Relaxed surfaces of Y3GaN2 (P63/mmc)

Miller indices refer to the conventional cell with roughly a = 3.5 Å, c = 20.6 Å. A slab's termination, or an adsorbate's site, needn't be the most stable one. Unless it was free, the lattice is the bulk crystal's, which may come from another functional.

A (10-18) slab (12 Ga, 24 N and 36 Y atoms), relaxed in r2SCAN with the first 26 atoms held:
72
Lattice="3.4914 0 0 0 31.71 0 0 0 26.6587" pbc="T T F"
Y 1.746 14.265 11.188
Y 0 5.332 11.56
Y 0 29.351 11.84
N 1.746 6.942 11.9
N 0 26.973 12.151
Ga 0 0.718 12.352
Y 0 8.645 12.352
Ga 0 16.573 12.352
Y 0 24.5 12.352
N 0 22.028 12.552
N 1.746 10.349 12.803
Y 0 19.649 12.864
Y 0 11.959 13.143
Y 1.746 3.025 13.515
Y 1.746 27.045 13.795
N 0 4.635 13.856
N 1.746 24.667 14.107
Y 1.746 6.339 14.307
Ga 1.746 14.266 14.307
Y 1.746 22.194 14.307
Ga 1.746 30.121 14.307
N 1.746 19.721 14.507
N 0 8.043 14.758
Y 1.746 17.343 14.819
Y 1.746 9.652 15.098
Y 0 0.719 15.47
Y 0 1.851 7.657
Y 0 10.026 7.701
N 1.746 11.473 8.099
N 0 31.553 8.477
Ga 0 4.998 8.599
Y 0 13.173 8.554
Y 0 29.103 8.568
N 1.746 14.866 8.897
Y 0 24.592 8.895
N 0 26.753 8.91
Y 0 16.418 9.118
Y 1.746 7.56 9.58
Ga 0 19.682 9.615
Y 1.746 0.021 9.886
Ga 1.746 3.25 9.922
N 0 9.199 9.872
N 1.746 29.289 10.07
Y 1.746 10.903 10.435
N 1.746 24.356 10.43
Y 1.746 26.865 10.418
N 0 12.621 10.822
Ga 1.746 18.144 10.853
Y 1.746 21.961 10.878
N 1.746 2.363 15.836
Y 0 24.733 15.78
Ga 0 28.551 15.806
Y 0 4.081 16.224
Y 0 19.83 16.241
N 0 22.338 16.229
N 0 17.405 16.589
Ga 0 11.734 16.737
N 1.746 5.785 16.787
Y 0 14.963 16.773
Ga 1.746 27.012 17.044
Y 0 7.424 17.079
Y 1.746 30.276 17.54
N 1.746 19.941 17.749
N 0 0.118 17.762
Y 1.746 22.102 17.764
Y 1.746 1.812 18.105
Ga 1.746 9.987 18.06
Y 1.746 17.592 18.091
N 1.746 15.141 18.181
N 0 3.511 18.56
Y 1.746 4.959 18.957
Y 1.746 13.133 19.001

A (10-15) slab (10 Ga, 20 N and 30 Y atoms), relaxed in r2SCAN with the first 23 atoms held:
60
Lattice="3.4914 0 0 1.7457 25.475 0 0 0 27.3123" pbc="T T F"
Y 3.491 4.663 11.753
Ga 1.746 10.583 12.361
N 3.491 2.303 12.517
Y 1.746 7.471 12.572
N 1.746 14.741 12.923
Y 3.491 13.097 12.962
Y 3.491 16.503 12.97
N 1.746 18.265 13.017
Y 3.491 19.91 12.977
Y 3.491 0.06 13.368
N 1.746 5.229 13.422
Ga 1.746 22.423 13.578
Y 1.746 2.869 14.187
Ga 3.491 8.789 14.795
N 1.746 0.508 14.951
Y 3.491 5.677 15.005
Y 1.746 11.302 15.396
N 3.491 12.947 15.356
Y 1.746 14.709 15.403
Y 1.746 18.116 15.411
N 3.491 16.471 15.45
Y 3.491 23.741 15.802
N 3.491 3.434 15.856
Y 1.746 10.912 7.865
N 3.491 5.665 8.069
Y 3.491 16.807 8.135
Y 3.491 23.382 8.052
N 1.746 18.307 8.187
N 1.746 21.784 8.232
Y 3.491 20.082 8.26
Y 3.491 3.682 8.569
N 1.746 9.064 8.832
Y 1.746 6.568 8.997
Ga 3.491 0.15 9.095
Ga 3.491 12.335 9.995
N 1.746 3.984 10.086
Y 3.491 9.218 10.206
N 3.491 16.527 10.428
Y 1.746 14.855 10.528
Y 1.746 18.287 10.593
N 3.491 20.07 10.58
Y 1.746 21.781 10.585
Y 1.746 1.857 10.961
Ga 3.491 24.308 10.958
N 3.491 7.057 11.134
Ga 3.491 20.58 16.316
Ga 1.746 7.677 16.538
Y 3.491 1.121 16.554
N 1.746 24.292 17.442
Y 1.746 3.788 17.489
Y 3.491 13.002 17.74
N 1.746 11.264 17.782
N 1.746 14.731 17.768
Y 3.491 16.313 17.821
Y 3.491 9.711 17.92
N 1.746 1.619 18.009
Ga 3.491 6.468 18.105
Ga 1.746 19.096 18.191
Y 1.746 22.133 18.413
Y 3.491 25.138 18.929

A (10-16) slab (10 Ga, 20 N and 30 Y atoms), relaxed in r2SCAN with the first 24 atoms held:
60
Lattice="3.4914 0 0 0 27.3777 0 0 0 26.3812" pbc="T T F"
Y 1.746 2.389 11.29
Ga 1.746 5.506 11.357
Ga 0 19.195 11.357
Y 0 22.313 11.424
N 1.746 0.079 11.938
Y 0 7.957 12.179
N 1.746 9.598 12.286
Y 0 11.349 12.489
Y 1.746 25.038 12.489
N 1.746 13.1 12.693
Y 0 14.742 12.799
N 1.746 22.619 13.041
Y 0 0.385 13.554
Ga 0 3.503 13.621
Ga 1.746 17.192 13.621
Y 1.746 20.31 13.689
N 0 25.453 14.202
Y 1.746 5.953 14.443
N 0 7.595 14.55
Y 1.746 9.346 14.754
Y 0 23.034 14.754
N 0 11.096 14.957
Y 1.746 12.738 15.064
N 0 20.616 15.305
Y 0 12.102 7.698
N 1.746 13.605 7.897
Y 1.746 1.296 8.062
Y 0 15.346 8.124
N 1.746 17.077 8.287
Y 0 18.672 8.281
N 1.746 26.628 8.792
Y 0 4.249 8.92
Y 1.746 24.427 9.169
Ga 0 7.222 9.344
Ga 1.746 20.986 9.264
N 0 1.995 9.629
Y 1.746 9.91 9.89
N 0 11.576 9.963
Y 1.746 13.329 10.282
Y 0 27.008 10.296
N 0 15.094 10.429
Y 1.746 16.777 10.604
N 0 24.596 10.696
Ga 1.746 2.217 15.268
Y 1.746 25.835 15.776
Y 0 18.271 15.912
Ga 0 14.939 16.313
N 1.746 23.684 16.508
Ga 0 0.933 16.772
Y 0 4.136 16.803
N 1.746 5.697 16.804
Y 0 7.437 16.929
N 1.746 9.146 17.112
Y 0 10.728 17.305
N 1.746 18.378 17.29
Y 1.746 20.823 17.303
Ga 1.746 13.402 17.962
Y 0 23.678 18.039
Y 1.746 16.506 18.275
N 0 21.692 18.324

A (10-17) slab (10 Ga, 20 N and 30 Y atoms), relaxed in r2SCAN with the first 22 atoms held:
60
Lattice="3.4914 0 0 1.7457 29.4685 0 0 0 25.4552" pbc="T T F"
Ga 3.491 10.7 10.968
Y 3.491 21.969 11.012
N 3.491 5.244 11.13
Y 3.491 2.79 11.494
N 3.491 0.336 11.858
Y 1.746 13.08 11.976
Ga 1.746 24.348 12.02
N 3.491 14.708 12.208
Y 1.746 27.452 12.326
Y 1.746 16.438 12.546
Y 1.746 5.425 12.765
N 3.491 18.168 12.883
Ga 1.746 8.528 13.072
Y 1.746 19.797 13.116
N 1.746 3.072 13.234
Y 1.746 0.618 13.598
N 3.491 27.633 13.961
Y 3.491 10.908 14.079
Ga 3.491 22.177 14.123
N 1.746 12.537 14.312
Y 3.491 25.28 14.43
Y 3.491 14.267 14.649
Y 1.746 17.5 7.824
N 3.491 4.388 8.034
N 3.491 18.976 8.116
Y 3.491 2.388 8.174
Y 1.746 20.699 8.447
Y 1.746 9.541 8.574
N 3.491 22.405 8.679
Y 1.746 23.968 8.803
Y 1.746 5.17 9.122
Ga 1.746 12.518 9.109
Ga 1.746 27.156 9.076
N 1.746 7.575 9.37
N 1.746 2.287 9.706
Y 3.491 15.185 9.859
N 1.746 16.834 10.047
Y 1.746 0.077 10.262
Y 3.491 18.574 10.491
Ga 3.491 25.758 10.484
Y 3.491 7.577 10.739
N 1.746 20.309 10.736
Ga 3.491 7.136 14.619
Y 3.491 3.271 14.9
N 1.746 16.018 15.064
Y 3.491 17.669 15.239
N 3.491 0.938 15.447
Y 1.746 27.928 15.611
Ga 1.746 5.708 15.982
Ga 1.746 20.3 15.997
N 1.746 25.533 16.113
Y 1.746 8.909 16.31
N 3.491 10.464 16.425
Y 1.746 23.229 16.638
Y 1.746 12.159 16.653
Y 1.746 0.872 17.003
N 3.491 13.877 16.993
N 3.491 28.184 17.149
Y 1.746 15.364 17.289
Y 3.491 26.087 17.731

A (10-15) slab (10 Ga, 20 N and 30 Y atoms), relaxed in r2SCAN with the first 22 atoms held:
60
Lattice="3.4914 0 0 1.7457 25.475 0 0 0 26.8597" pbc="T T F"
Ga 1.746 22.423 11.3
Y 1.746 2.869 11.909
Ga 3.491 8.789 12.517
N 1.746 0.508 12.673
Y 3.491 5.677 12.727
Y 1.746 11.302 13.118
N 3.491 12.947 13.079
Y 1.746 14.709 13.126
Y 1.746 18.116 13.133
N 3.491 16.471 13.173
Y 3.491 23.741 13.524
N 3.491 3.434 13.578
Ga 3.491 20.629 13.734
Y 3.491 1.074 14.342
Ga 1.746 6.994 14.951
N 1.746 24.189 15.107
Y 1.746 3.883 15.161
N 1.746 11.153 15.512
Y 3.491 9.508 15.552
Y 3.491 12.915 15.559
N 1.746 14.677 15.606
Y 3.491 16.321 15.567
Y 3.491 9.057 7.862
Ga 3.491 12.159 7.885
N 1.746 3.877 8.242
Y 1.746 21.552 8.249
Y 1.746 14.917 8.277
N 3.491 16.489 8.349
Y 1.746 18.229 8.401
N 3.491 19.96 8.392
Y 1.746 1.902 8.732
N 3.491 7.268 8.986
Y 3.491 4.798 9.181
Ga 3.491 23.687 9.444
Ga 1.746 10.771 9.714
N 3.491 2.171 10.245
Y 1.746 7.485 10.346
N 1.746 14.75 10.625
Y 3.491 13.094 10.709
Y 3.491 16.477 10.734
N 1.746 18.251 10.738
Y 3.491 19.954 10.735
Y 3.491 0.045 11.129
N 1.746 5.281 11.266
Y 1.746 21.894 16.027
N 1.746 1.678 16.09
Ga 1.746 18.758 16.552
Y 3.491 24.776 16.71
Ga 3.491 5.427 17.192
Y 3.491 1.984 17.597
N 3.491 22.486 17.637
N 3.491 9.412 17.874
Y 1.746 11.181 17.891
N 3.491 12.901 17.926
Y 1.746 7.823 18.007
Y 1.746 14.504 17.98
N 1.746 25.31 18.168
Ga 3.491 17.269 18.37
Y 3.491 20.329 18.643
Y 1.746 23.352 19.111

A (10-16) slab (10 Ga, 20 N and 30 Y atoms), relaxed in r2SCAN with the first 22 atoms held:
60
Lattice="3.4914 0 0 0 27.3777 0 0 0 26.1089" pbc="T T F"
N 0 1.252 11.017
Y 1.746 6.396 11.531
Ga 1.746 9.514 11.598
Ga 0 23.203 11.598
Y 0 26.32 11.665
N 1.746 4.086 12.179
Y 0 11.964 12.42
N 1.746 13.605 12.527
Y 1.746 1.667 12.73
Y 0 15.356 12.73
N 1.746 17.107 12.934
Y 0 18.749 13.041
N 1.746 26.626 13.282
Y 0 4.392 13.795
Ga 0 7.51 13.863
Ga 1.746 21.199 13.863
Y 1.746 24.317 13.93
N 0 2.083 14.443
Y 1.746 9.96 14.685
N 0 11.602 14.792
Y 1.746 13.353 14.995
Y 0 27.042 14.995
N 1.746 7.509 7.861
Y 0 16.103 7.95
N 1.746 17.601 8.139
Y 1.746 5.463 8.365
Y 0 19.345 8.369
N 1.746 21.071 8.527
Y 0 22.665 8.519
Y 0 8.312 8.813
N 1.746 3.143 9.072
Y 1.746 1.032 9.433
Ga 0 11.294 9.586
Ga 1.746 24.924 9.576
N 0 5.935 9.905
Y 1.746 13.922 10.137
N 0 15.592 10.217
Y 0 3.614 10.489
Y 1.746 17.336 10.528
N 0 19.1 10.677
Y 1.746 20.784 10.845
N 0 15.1 15.238
Y 1.746 16.739 15.296
Ga 1.746 6.231 15.489
N 0 24.542 15.635
Y 1.746 2.478 16.058
Y 0 22.076 16.13
Ga 0 18.9 16.726
N 1.746 0.086 16.79
Ga 0 4.942 17.001
Y 0 8.146 17.04
N 1.746 9.7 17.044
Y 0 11.448 17.171
Y 1.746 24.702 17.242
N 1.746 13.147 17.359
N 1.746 22.424 17.516
Y 0 14.737 17.564
Y 0 0.277 18.189
Ga 1.746 17.387 18.232
Y 1.746 20.586 18.645

A (10-14) slab (8 Ga, 16 N and 24 Y atoms), relaxed in r2SCAN with the first 15 atoms held:
48
Lattice="3.4914 0 0 0 23.8054 0 0 0 25.531" pbc="T T F"
Y 0 17.343 10.936
Y 1.746 11.708 11.122
N 0 6.561 11.597
N 1.746 9.564 12.198
Y 0 4.417 12.672
Y 1.746 22.586 12.859
N 0 20.954 13.066
Ga 0 1.343 13.2
Y 1.746 7.294 13.2
Ga 0 13.246 13.2
Y 1.746 19.197 13.2
N 0 17.439 13.333
Y 1.746 15.807 13.54
Y 0 10.172 13.727
N 1.746 5.025 14.201
Y 1.746 1.67 7.698
N 0 0.131 7.916
Y 1.746 10.03 8.135
Y 1.746 22.188 8.116
Ga 0 16.147 8.226
N 0 20.466 8.246
Y 0 13.07 8.338
Y 1.746 18.895 8.331
Ga 0 3.691 9.087
N 1.746 8.209 9.263
N 0 11.014 9.517
Y 1.746 6.063 9.945
Ga 1.746 14.872 10.12
Y 0 0.309 10.268
N 1.746 22.43 10.436
Y 0 20.706 10.626
Y 0 8.806 10.656
N 1.746 18.95 10.707
Ga 1.746 2.723 10.758
N 0 8.163 14.81
Ga 1.746 12.228 15.088
Y 1.746 2.914 15.201
Y 0 20.995 15.49
N 1.746 19.409 15.557
Y 0 17.706 15.691
Ga 1.746 23.634 15.752
N 1.746 15.975 15.851
Y 0 5.656 16.148
Y 0 14.412 16.142
Y 1.746 8.571 16.299
N 0 3.169 16.564
N 1.746 6.672 16.996
Y 0 1.405 17.668

A (10-19) slab (12 Ga, 24 N and 36 Y atoms), relaxed in r2SCAN with the first 26 atoms held:
72
Lattice="3.4914 0 0 1.7457 34.0726 0 0 0 25.7624" pbc="T T F"
Y 1.746 24.413 10.834
Ga 1.746 32.328 11.289
N 3.491 26.088 11.383
Y 3.491 11.042 11.511
Y 3.491 6.169 11.744
N 3.491 8.65 11.686
Y 3.491 18.736 11.673
N 3.491 3.689 11.802
Y 1.746 27.676 11.815
Y 3.491 1.297 11.977
N 1.746 20.323 12.105
Ga 3.491 14.084 12.199
Y 3.491 21.998 12.654
Ga 3.491 29.913 13.109
N 1.746 23.673 13.202
Y 1.746 8.627 13.331
N 1.746 6.235 13.505
Y 1.746 16.321 13.493
N 1.746 1.275 13.622
Y 1.746 3.755 13.564
Y 3.491 25.261 13.634
Y 3.491 32.955 13.796
N 3.491 17.908 13.925
Ga 1.746 11.669 14.018
Y 1.746 19.584 14.473
Ga 1.746 27.498 14.928
Y 3.491 15.491 7.569
Y 3.491 23.656 8.078
N 3.491 31.359 8.074
Y 1.746 32.577 8.089
Y 3.491 10.984 8.227
Y 3.491 6.452 8.309
N 3.491 13.444 8.278
N 3.491 8.62 8.431
Ga 3.491 2.101 8.453
N 1.746 25.058 8.551
Ga 3.491 18.593 8.693
Y 3.491 26.791 9.094
Ga 1.746 0.616 9.568
N 1.746 28.301 9.621
N 1.746 11.09 9.735
Y 1.746 13.538 9.692
Y 3.491 30.031 9.74
N 1.746 6.176 9.818
Y 1.746 21.083 9.822
Y 1.746 8.646 9.943
Ga 1.746 16.777 9.889
Y 1.746 3.786 10.166
N 3.491 22.728 10.198
N 3.491 21.291 15.098
Y 3.491 6.217 15.176
Y 3.491 13.868 15.272
Y 3.491 1.313 15.365
Ga 3.491 9.997 15.385
N 3.491 3.815 15.498
Y 1.746 22.909 15.483
Y 1.746 30.562 15.606
N 1.746 32.975 15.591
N 1.746 15.525 15.8
Y 3.491 17.225 16.268
Ga 1.746 8.41 16.593
Ga 3.491 25.572 16.564
N 1.746 18.955 16.734
N 1.746 1.346 16.873
Y 1.746 3.498 17.015
N 3.491 30.625 17.017
Y 3.491 33.063 17.096
Y 1.746 11.548 17.211
Y 3.491 20.337 17.231
N 3.491 13.142 17.549
Y 3.491 28.504 17.568
Y 1.746 14.686 17.976

A (1 0 -1 10) slab (14 Ga, 28 N and 42 Y atoms), relaxed in r2SCAN with the first 28 atoms held:
84
Lattice="3.4914 0 0 0 36.5328 0 0 0 26.6892" pbc="T T F"
Ga 1.746 16.888 11.337
Ga 0 35.154 11.337
N 1.746 4.857 11.555
Y 1.746 12.215 11.63
N 1.746 22.29 12.12
Y 0 6.503 12.186
Y 1.746 19.891 12.175
Y 1.746 24.769 12.186
Y 1.746 29.648 12.196
N 1.746 27.249 12.251
Y 1.746 0.791 12.741
N 1.746 8.149 12.817
Ga 0 14.385 13.034
Ga 1.746 32.651 13.034
N 0 2.355 13.252
Y 0 9.713 13.327
N 0 19.787 13.817
Y 1.746 4.001 13.883
Y 0 17.389 13.872
Y 0 22.267 13.883
N 0 24.747 13.948
Y 0 27.145 13.893
Y 0 34.821 14.438
N 0 5.646 14.514
Ga 1.746 11.883 14.731
Ga 0 30.149 14.731
N 1.746 36.385 14.949
Y 1.746 7.21 15.024
Y 0 8.345 7.713
N 0 15.94 7.918
Y 1.746 17.154 7.929
N 1.746 9.727 8.272
Ga 0 2.374 8.428
Y 1.746 34.334 8.664
Y 1.746 25.211 8.77
Y 0 11.415 8.892
Y 1.746 29.708 8.91
Ga 1.746 20.268 8.972
N 1.746 27.363 8.994
N 1.746 32.196 9.078
Y 1.746 5.699 9.326
N 1.746 12.948 9.481
Y 0 14.651 9.637
Ga 1.746 0.866 9.712
N 0 7.277 9.793
Ga 0 18.663 10.072
N 0 24.826 10.272
N 0 29.744 10.423
Y 1.746 8.93 10.531
Y 0 22.406 10.46
Y 0 27.311 10.522
Y 0 32.158 10.49
Y 0 3.305 11.145
N 0 10.613 11.107
Y 1.746 14.831 15.442
N 1.746 17.231 15.411
Y 0 1.531 15.54
Y 1.746 19.734 15.55
Y 1.746 24.662 15.583
N 1.746 22.236 15.778
Ga 1.746 28.433 15.996
Y 1.746 32.279 16.113
N 1.746 3.168 16.275
Y 0 4.775 16.735
N 0 33.913 16.73
Ga 0 9.013 16.985
Y 0 12.26 17.214
Y 0 17.153 17.198
Ga 0 26.79 17.163
Y 1.746 35.59 17.243
N 0 14.707 17.275
N 0 19.648 17.398
Y 0 21.99 17.351
N 0 0.779 17.793
Y 0 29.868 17.931
Ga 1.746 7.151 18.017
Y 1.746 2.116 18.348
N 1.746 31.443 18.352
N 1.746 12.302 18.639
N 1.746 17.105 18.697
Y 1.746 14.733 18.768
Y 1.746 19.265 18.948
Y 0 32.968 18.851
Y 1.746 10.254 19.311

A (10-13) slab (16 Ga, 32 N and 48 Y atoms), relaxed in r2SCAN with the first 34 atoms held:
96
Lattice="6.9827 0 0 1.7457 22.421 0 0 0 26.3605" pbc="T T F"
N 1.746 20.481 11.461
N 5.237 20.481 11.461
N 1.746 6.014 11.674
N 5.237 6.014 11.674
Y 3.491 18.751 11.798
Y 6.983 18.751 11.798
N 3.491 9.067 11.922
N 6.983 9.067 11.922
N 1.746 17.021 12.134
N 5.237 17.021 12.134
Ga 1.746 12.84 12.489
Ga 5.237 12.84 12.489
Y 3.491 15.424 12.53
Y 6.983 15.424 12.53
Y 1.746 4.01 12.991
Y 5.237 4.01 12.991
Y 3.491 6.929 13.18
Y 6.983 6.929 13.18
Y 1.746 9.848 13.37
Y 5.237 9.848 13.37
Y 1.746 20.855 13.83
Y 5.237 20.855 13.83
Ga 1.746 1.018 13.872
Ga 5.237 1.018 13.872
N 3.491 19.258 14.226
N 6.983 19.258 14.226
N 3.491 4.791 14.439
N 6.983 4.791 14.439
Y 1.746 17.528 14.563
Y 5.237 17.528 14.563
N 1.746 7.844 14.687
N 5.237 7.844 14.687
N 3.491 15.798 14.899
N 6.983 15.798 14.899
Y 5.184 12.151 7.822
Y 7.134 9.35 7.918
Y 1.628 12.634 8.24
Y 6.983 0.694 8.325
Y 3.493 0.784 8.404
N 3.5 21.648 8.771
N 6.974 21.652 8.767
N 7.025 7.53 9.099
N 5.417 10.393 9.119
N 1.606 10.598 9.204
Y 1.744 19.947 9.166
Y 5.237 19.987 9.156
N 3.487 7.147 9.368
Ga 5.368 2.855 9.537
N 3.458 18.261 9.493
N 7.004 18.258 9.49
Ga 1.62 2.845 9.574
Y 1.738 16.688 9.74
Y 5.229 16.746 9.718
Ga 3.829 14.002 9.796
Ga 6.532 14.032 9.811
Y 6.988 5.407 10.057
Y 3.501 5.221 10.172
Y 5.186 8.123 10.304
Y 1.829 8.093 10.391
Y 3.499 10.993 10.514
Y 6.946 11.084 10.729
Y 3.493 22.114 11.082
Y 6.982 22.112 11.083
Ga 3.499 2.153 11.281
Ga 6.977 2.088 11.416
Ga 3.497 11.77 14.945
Ga 6.975 11.705 15.079
Y 1.744 14.165 15.279
Y 5.238 14.167 15.277
Y 3.529 2.774 15.631
Y 6.975 2.865 15.846
Y 1.662 5.765 15.97
Y 5.289 5.735 16.056
Y 6.973 8.637 16.188
Y 3.486 8.451 16.304
Ga 5.688 22.247 16.549
Y 6.991 19.533 16.643
Y 3.499 19.591 16.621
Ga 8.391 22.277 16.565
Ga 1.871 11.013 16.787
Ga 5.106 11.003 16.823
N 1.779 18.019 16.868
N 5.215 18.021 16.87
N 6.987 6.711 16.992
N 1.885 3.26 17.156
N 5.057 3.466 17.242
Y 3.493 16.332 17.195
Y 6.983 16.292 17.204
N 3.449 6.328 17.261
N 1.737 14.631 17.59
N 5.246 14.627 17.593
Y 6.981 13.074 17.956
Y 3.491 13.164 18.036
Y 1.863 1.224 18.121
Y 3.341 4.508 18.443
Y 5.29 1.707 18.538
